Relaxed crystal structures

NaH (Pm-3m), relaxed in r2SCAN:
{"group": "Pm-3m", "cell": {"a": 2.933}, "sites": [["Na", "1a", 0, 0, 0], ["H", "1b", 0.5, 0.5, 0.5]]}

CsAgH2 (Fd-3m), relaxed in r2SCAN:
{"group": "Fd-3m", "origin": 2, "cell": {"a": 8.559}, "sites": [["Cs", "8b", 0.375, 0.375, 0.375], ["Ag", "8a", 0.125, 0.125, 0.125], ["H", "16c", 0, 0, 0]]}

CsAg2H3 (P-62m), relaxed in r2SCAN:
{"group": "P-62m", "cell": {"a": 5.652, "c": 4.554}, "sites": [["Cs", "1b", 0, 0, 0.5], ["Ag", "2c", "1/3", "2/3", 0], ["H", "3f", 0.3673, 0, 0]]}

RbAgH2 (I-42d), relaxed in r2SCAN:
{"group": "I-42d", "cell": {"a": 5.88, "c": 8.084}, "sites": [["Rb", "4b", 0, 0, 0.5], ["Ag", "4a", 0, 0, 0], ["H", "8d", 0.086, 0.25, 0.125]]}

CsCuH2 (Fd-3m), relaxed in r2SCAN:
{"group": "Fd-3m", "origin": 2, "cell": {"a": 8.035}, "sites": [["Cs", "8b", 0.375, 0.375, 0.375], ["Cu", "8a", 0.125, 0.125, 0.125], ["H", "16c", 0, 0, 0]]}

RbCuH2 (Fd-3m), relaxed in r2SCAN:
{"group": "Fd-3m", "origin": 2, "cell": {"a": 7.762}, "sites": [["Rb", "8b", 0.375, 0.375, 0.375], ["Cu", "8a", 0.125, 0.125, 0.125], ["H", "16c", 0, 0, 0]]}

CsAgH2 (C2/c), relaxed in r2SCAN:
{"group": "C2/c", "cell": {"a": 6.845, "b": 10.936, "c": 5.189, "beta": 112.78}, "sites": [["Cs", "4e", 0, 0.3437, 0.25], ["Ag", "4e", 0, 0.9704, 0.25], ["H", "8f", 0.1688, 0.0868, 0.0924]]}
